Relaxed surfaces of PdCu3 (Pm-3m)

Miller indices refer to the conventional cell with roughly a = 3.7 Å. A slab's termination, or an adsorbate's site, needn't be the most stable one. Unless it was free, the lattice is the bulk crystal's, which may come from another functional.

A (111) slab (12 Cu and 4 Pd atoms), relaxed in RPBE:
16
Lattice="5.3186 0 0 2.6593 4.6061 0 0 0 20.794" pbc="T T F"
Pd 0 0 7.151
Cu 2.659 0.028 7.178
Cu 1.354 2.289 7.178
Cu 3.965 2.289 7.178
Cu 1.326 0.766 9.316
Cu 3.992 0.766 9.316
Cu 2.659 3.075 9.316
Pd 5.319 3.071 9.315
Pd 2.659 1.535 11.479
Cu 5.319 1.531 11.478
Cu 3.986 3.84 11.478
Cu 6.652 3.84 11.478
Pd 0 0 13.643
Cu 4.013 2.317 13.615
Cu 6.624 2.317 13.615
Cu 5.319 4.579 13.615

A (111) slab with H added as an adsorbate (12 Cu, 1 H and 4 Pd atoms), relaxed in RPBE with the first 8 atoms held:
17
Lattice="5.3186 0 0 2.6593 4.6061 0 0 0 20.794" pbc="T T F"
Pd 0 0 5.901
Cu 2.659 0.028 5.928
Cu 1.354 2.289 5.928
Cu 3.965 2.289 5.928
Cu 1.326 0.766 8.066
Cu 3.992 0.766 8.066
Cu 2.659 3.075 8.066
Pd 5.319 3.071 8.065
Pd 2.687 1.52 10.246
Cu 5.333 1.534 10.24
Cu 3.987 3.839 10.211
Cu 6.657 3.827 10.24
Cu 1.348 2.293 12.377
Cu 4.048 2.293 12.404
Pd 2.688 4.589 12.417
Cu 5.357 4.56 12.404
H 4.038 3.81 13.291

A (111) slab with H added as an adsorbate (12 Cu, 1 H and 4 Pd atoms), relaxed in RPBE with the first 8 atoms held:
17
Lattice="5.3186 0 0 2.6593 4.6061 0 0 0 20.794" pbc="T T F"
Pd 0 0 5.901
Cu 2.659 0.028 5.928
Cu 1.354 2.289 5.928
Cu 3.965 2.289 5.928
Cu 1.326 0.766 8.066
Cu 3.992 0.766 8.066
Cu 2.659 3.075 8.066
Pd 5.319 3.071 8.065
Cu 5.319 1.532 10.214
Cu 3.986 3.84 10.214
Cu 6.651 3.84 10.214
Pd 2.659 1.535 10.286
Pd 0 0 12.343
Cu 4.013 2.317 12.408
Cu 6.624 2.317 12.408
Cu 5.319 4.578 12.408
H 5.319 3.07 13.283

A (111) slab with H added as an adsorbate (12 Cu, 1 H and 4 Pd atoms), relaxed in RPBE with the first 8 atoms held:
17
Lattice="5.3186 0 0 2.6593 4.6061 0 0 0 20.794" pbc="T T F"
Pd 0 0 5.901
Cu 2.659 0.028 5.928
Cu 1.354 2.289 5.928
Cu 3.965 2.289 5.928
Cu 1.326 0.766 8.066
Cu 3.992 0.766 8.066
Cu 2.659 3.075 8.066
Pd 5.319 3.071 8.065
Pd 2.659 1.519 10.223
Cu 3.985 3.842 10.227
Cu 6.653 3.842 10.227
Cu 5.319 1.556 10.27
Pd 5.319 0.007 12.426
Cu 4.004 2.301 12.413
Cu 6.633 2.301 12.413
Cu 5.319 4.558 12.362
H 2.659 3.084 13.279

A (111) slab with H added as an adsorbate (12 Cu, 1 H and 4 Pd atoms), relaxed in RPBE with the first 8 atoms held:
17
Lattice="5.3186 0 0 2.6593 4.6061 0 0 0 20.794" pbc="T T F"
Pd 0 0 5.901
Cu 2.659 0.028 5.928
Cu 1.354 2.289 5.928
Cu 3.965 2.289 5.928
Cu 1.326 0.766 8.066
Cu 3.992 0.766 8.066
Cu 2.659 3.075 8.066
Pd 5.319 3.071 8.065
Pd 2.659 1.535 10.25
Cu 5.319 1.538 10.235
Cu 3.991 3.837 10.235
Cu 6.646 3.837 10.235
Pd 0 0 12.421
Cu 4.01 2.315 12.42
Cu 6.627 2.315 12.42
Cu 5.319 4.582 12.42
H 0 0 13.998

A (111) slab with CO added as an adsorbate (1 C, 12 Cu, 1 O and 4 Pd atoms), relaxed in RPBE with the first 8 atoms held:
18
Lattice="5.3186 0 0 2.6593 4.6061 0 0 0 20.794" pbc="T T F"
Pd 0 0 5.901
Cu 2.659 0.028 5.928
Cu 1.354 2.289 5.928
Cu 3.965 2.289 5.928
Cu 1.326 0.766 8.066
Cu 3.992 0.766 8.066
Cu 2.659 3.075 8.066
Pd 5.319 3.071 8.065
Pd 2.661 1.533 10.227
Cu 5.32 1.51 10.242
Cu 3.971 3.848 10.242
Cu 6.67 3.848 10.242
Cu 4.014 2.312 12.344
Cu 6.629 2.312 12.344
Cu 5.322 4.578 12.343
Pd 2.663 4.601 12.559
C 2.664 4.597 14.476
O 2.665 4.592 15.63

A (111) slab with CO added as an adsorbate (1 C, 12 Cu, 1 O and 4 Pd atoms), relaxed in RPBE with the first 8 atoms held:
18
Lattice="5.3186 0 0 2.6593 4.6061 0 0 0 20.794" pbc="T T F"
Pd 0 0 5.901
Cu 2.659 0.028 5.928
Cu 1.354 2.289 5.928
Cu 3.965 2.289 5.928
Cu 1.326 0.766 8.066
Cu 3.992 0.766 8.066
Cu 2.659 3.075 8.066
Pd 5.319 3.071 8.065
Cu 5.319 1.505 10.189
Cu 3.992 3.821 10.244
Cu 6.645 3.82 10.244
Pd 2.659 1.533 10.26
Cu 4.011 2.287 12.423
Cu 6.627 2.286 12.424
Cu 5.318 4.546 12.356
Pd 2.659 4.583 12.455
C 5.32 1.461 13.867
O 5.319 1.538 15.042

A (111) slab (21 Cu and 7 Pd atoms), relaxed in r2SCAN:
28
Lattice="5.194 0 0 2.597 4.4982 0 0 0 27.0028" pbc="T T F"
Pd 0 0 7.132
Cu 2.597 0.03 7.19
Cu 1.324 2.234 7.19
Cu 3.87 2.234 7.19
Cu 1.291 0.745 9.26
Cu 3.903 0.745 9.26
Cu 2.597 3.007 9.26
Pd 5.194 2.999 9.263
Pd 2.597 1.499 11.373
Cu 5.194 1.501 11.381
Cu 3.897 3.748 11.381
Cu 6.491 3.748 11.381
Pd 0 0 13.501
Cu 2.597 0 13.501
Cu 1.299 2.249 13.501
Cu 3.896 2.249 13.501
Cu 1.3 0.751 15.622
Cu 3.894 0.751 15.622
Cu 2.597 2.997 15.622
Pd 5.194 2.999 15.63
Pd 2.597 1.499 17.74
Cu 5.194 1.491 17.743
Cu 3.888 3.753 17.743
Cu 6.5 3.753 17.743
Cu 3.922 2.264 19.813
Cu 6.467 2.264 19.813
Cu 5.194 4.468 19.813
Pd 0 0 19.871

A (100) slab (12 Cu and 4 Pd atoms), relaxed in r2SCAN with the first 8 atoms held:
16
Lattice="3.6727 0 0 0 3.6727 0 0 0 27.1346" pbc="T T F"
Pd 0 0 10.813
Cu 1.836 1.836 10.813
Cu 1.836 0 12.649
Cu 0 1.836 12.649
Pd 0 0 14.485
Cu 1.836 1.836 14.485
Cu 1.836 0 16.322
Cu 0 1.836 16.322
Pd 0 0 7.121
Cu 1.836 1.836 7.259
Cu 1.836 0 8.963
Cu 0 1.836 8.963
Pd 0 0 18.172
Cu 1.836 1.836 18.167
Cu 1.836 0 19.948
Cu 0 1.836 19.948

A (221) slab (54 Cu and 18 Pd atoms), relaxed in r2SCAN:
72
Lattice="5.194 0 0 0 15.5821 0 0 0 25.2982" pbc="T T F"
Cu 1.239 1.233 7.31
Cu 3.955 1.233 7.31
Pd 0 6.92 7.802
Cu 0 14.704 7.815
Pd 2.597 14.692 7.77
Cu 2.597 6.866 7.881
Cu 1.265 4.762 8.408
Cu 3.929 4.762 8.408
Cu 1.324 12.55 8.427
Cu 3.87 12.55 8.427
Cu 0 2.645 8.948
Pd 2.597 2.64 8.936
Pd 0 10.4 8.939
Cu 2.597 10.441 8.991
Cu 1.314 0.437 9.622
Cu 3.88 0.437 9.622
Cu 1.305 8.256 9.557
Cu 3.889 8.256 9.557
Cu 0 6.093 10.207
Pd 2.597 6.066 10.237
Pd 0 13.853 10.227
Cu 2.597 13.854 10.22
Cu 1.297 3.893 10.811
Cu 3.897 3.893 10.811
Cu 1.293 11.671 10.813
Cu 3.901 11.671 10.813
Pd 0 1.734 11.431
Cu 2.597 1.747 11.424
Cu 0 9.513 11.392
Pd 2.597 9.505 11.416
Cu 1.295 7.361 12.045
Cu 3.899 7.361 12.045
Cu 1.298 15.158 12.053
Cu 3.896 15.158 12.053
Pd 0 5.194 12.649
Cu 2.597 5.194 12.649
Cu 0 12.985 12.649
Pd 2.597 12.985 12.649
Cu 1.298 10.812 13.245
Cu 3.896 10.812 13.245
Cu 1.295 3.027 13.253
Cu 3.899 3.027 13.253
Cu 0 0.875 13.906
Pd 2.597 0.883 13.882
Cu 2.597 8.641 13.874
Pd 0 8.654 13.867
Cu 1.297 6.496 14.487
Cu 3.897 6.496 14.487
Cu 1.293 14.299 14.485
Cu 3.901 14.299 14.485
Cu 0 4.295 15.092
Pd 2.597 4.322 15.062
Pd 0 12.117 15.071
Cu 2.597 12.117 15.078
Cu 1.305 2.132 15.742
Cu 3.889 2.132 15.742
Cu 1.314 9.951 15.676
Cu 3.88 9.951 15.676
Cu 2.597 15.529 16.307
Cu 0 7.743 16.351
Pd 2.597 7.748 16.362
Pd 0 15.57 16.359
Cu 1.265 5.626 16.89
Cu 3.929 5.626 16.89
Cu 1.324 13.421 16.871
Cu 3.87 13.421 16.871
Cu 2.597 3.522 17.417
Pd 0 3.468 17.496
Cu 0 11.266 17.484
Pd 2.597 11.278 17.528
Cu 1.239 9.155 17.988
Cu 3.955 9.155 17.988

A (211) slab (42 Cu and 14 Pd atoms), relaxed in r2SCAN:
56
Lattice="5.194 0 0 0 12.7228 0 0 0 24.7758" pbc="T T F"
Cu 1.298 0.036 7.339
Cu 3.896 0.036 7.339
Pd 0 2.156 7.911
Pd 0 8.492 7.934
Cu 2.597 2.141 7.99
Cu 2.597 8.618 8.04
Cu 1.331 4.222 8.649
Cu 3.863 4.222 8.649
Cu 1.297 10.606 8.642
Cu 3.897 10.606 8.642
Cu 0 6.351 9.34
Pd 2.597 6.368 9.277
Cu 0 0 9.452
Pd 2.597 12.685 9.476
Cu 1.288 8.468 10.142
Cu 3.907 8.468 10.142
Cu 1.293 2.113 10.157
Cu 3.901 2.113 10.157
Pd 0 4.25 10.849
Cu 2.597 4.257 10.852
Pd 0 10.602 10.932
Cu 2.597 10.585 10.929
Cu 1.307 6.37 11.581
Cu 3.887 6.37 11.581
Cu 1.297 12.713 11.697
Cu 3.897 12.713 11.697
Cu 0 2.12 12.388
Pd 2.597 2.12 12.388
Cu 0 8.482 12.388
Pd 2.597 8.482 12.388
Cu 1.297 4.251 13.079
Cu 3.897 4.251 13.079
Cu 1.307 10.594 13.194
Cu 3.887 10.594 13.194
Pd 0 6.362 13.844
Cu 2.597 6.379 13.847
Pd 0 12.714 13.927
Cu 2.597 12.707 13.924
Cu 1.293 2.128 14.619
Cu 3.901 2.128 14.619
Cu 1.288 8.495 14.634
Cu 3.907 8.495 14.634
Cu 0 4.241 15.324
Pd 2.597 4.279 15.299
Cu 0 10.613 15.436
Pd 2.597 10.595 15.498
Cu 1.331 0.019 16.126
Cu 3.863 0.019 16.126
Cu 1.297 6.357 16.134
Cu 3.897 6.357 16.134
Cu 2.597 8.346 16.735
Cu 2.597 2.1 16.786
Pd 0 8.472 16.841
Pd 0 2.085 16.865
Cu 1.298 4.205 17.437
Cu 3.896 4.205 17.437
